Relaxed structures: Al0.125Ga0.875As/AlP0.75Sb0.25 on GaAs(001)

Each layer is strained to the substrate's lattice, and an alloy is one quasirandom cell.

A superlattice of the two layers (Al28As24Ga20P18Sb6), relaxed in r2SCAN:
96
Lattice="7.9917 0 0 0 7.9917 0 0 0 33.7762" pbc="T T T"
Al 0.031 0.01 0.638
Ga 7.989 3.986 0.592
Ga 4.007 3.856 0.7
Ga 3.964 0.124 0.769
As 1.963 0.031 2.138
As 6.028 0.029 2.082
As 1.977 3.967 2.068
As 6.026 3.963 2.076
Ga 1.96 2.014 3.546
Al 6.026 1.995 3.525
Ga 2 5.981 3.485
Ga 5.994 5.993 3.466
As 3.999 2.004 4.907
As 4 5.988 4.897
As 7.989 5.988 4.902
As 7.983 2.004 4.972
Ga 3.997 3.998 6.327
Ga 7.991 4.011 6.349
Ga 0.002 7.977 6.342
Ga 3.995 7.991 6.322
As 2.004 4.002 7.748
As 5.988 4.001 7.746
As 2.003 7.985 7.75
As 5.99 7.986 7.748
Ga 1.999 2 9.16
Ga 5.994 2.004 9.155
Ga 2.001 5.991 9.168
Ga 5.992 5.988 9.162
As 3.999 2.005 10.577
As 7.989 2.002 10.579
As 3.999 5.987 10.576
As 7.99 5.989 10.579
Ga 0.003 3.998 12.009
Ga 3.994 4.001 12.005
Ga 4.008 7.987 11.975
Al 7.975 7.989 11.983
As 2.004 4.004 13.434
As 5.989 3.998 13.427
As 2.001 7.986 13.357
As 5.988 7.989 13.416
Ga 2.017 1.957 14.795
Al 5.975 1.995 14.832
Ga 2 6.038 14.822
Ga 5.991 5.995 14.851
As 0.015 1.964 16.188
As 3.982 1.968 16.262
As 0.015 6.029 16.26
As 3.979 6.028 16.272
Al 0.124 3.96 17.563
Al 3.861 3.996 17.623
Al 7.988 0.042 17.698
Al 4.005 0.005 17.752
P 1.973 0.029 19.028
P 1.964 3.962 19.029
P 6.028 0.044 19.099
Sb 6.017 3.974 19.09
Al 1.881 5.997 20.287
Al 1.984 1.986 20.417
Al 6.169 6.144 20.512
Al 6.003 1.872 20.633
P 0.08 1.976 21.866
P 3.914 1.969 21.852
P 0.113 6.017 21.864
Sb 3.945 6.005 21.855
Al 0.172 0.005 23.218
Al 0.149 3.99 23.192
Al 3.82 0.136 23.335
Al 3.841 3.843 23.306
Sb 6.017 0.018 24.733
P 1.967 3.973 24.743
Sb 6.017 3.976 24.732
P 1.964 0.021 24.753
Al 1.974 1.979 26.1
Al 1.994 6.013 26.075
Al 6.008 1.999 26.391
Al 5.988 5.991 26.36
P 0.087 1.976 27.543
P 3.907 1.976 27.547
P 0.081 6.017 27.544
P 3.905 6.017 27.545
Al 0.165 3.977 28.799
Al 3.813 3.998 28.827
Al 0.049 0.024 28.903
Al 3.945 0.001 28.931
P 6.017 0.04 30.212
Sb 6.001 3.978 30.238
P 1.977 0.021 30.296
P 1.97 3.968 30.306
Al 1.869 5.997 31.563
Al 6.152 6.155 31.638
Al 1.992 1.983 31.683
Al 5.995 1.86 31.757
P 0.017 1.969 33.048
P 3.978 1.957 33.059
P 0.035 6.025 33.06
Sb 3.99 6.016 33.059
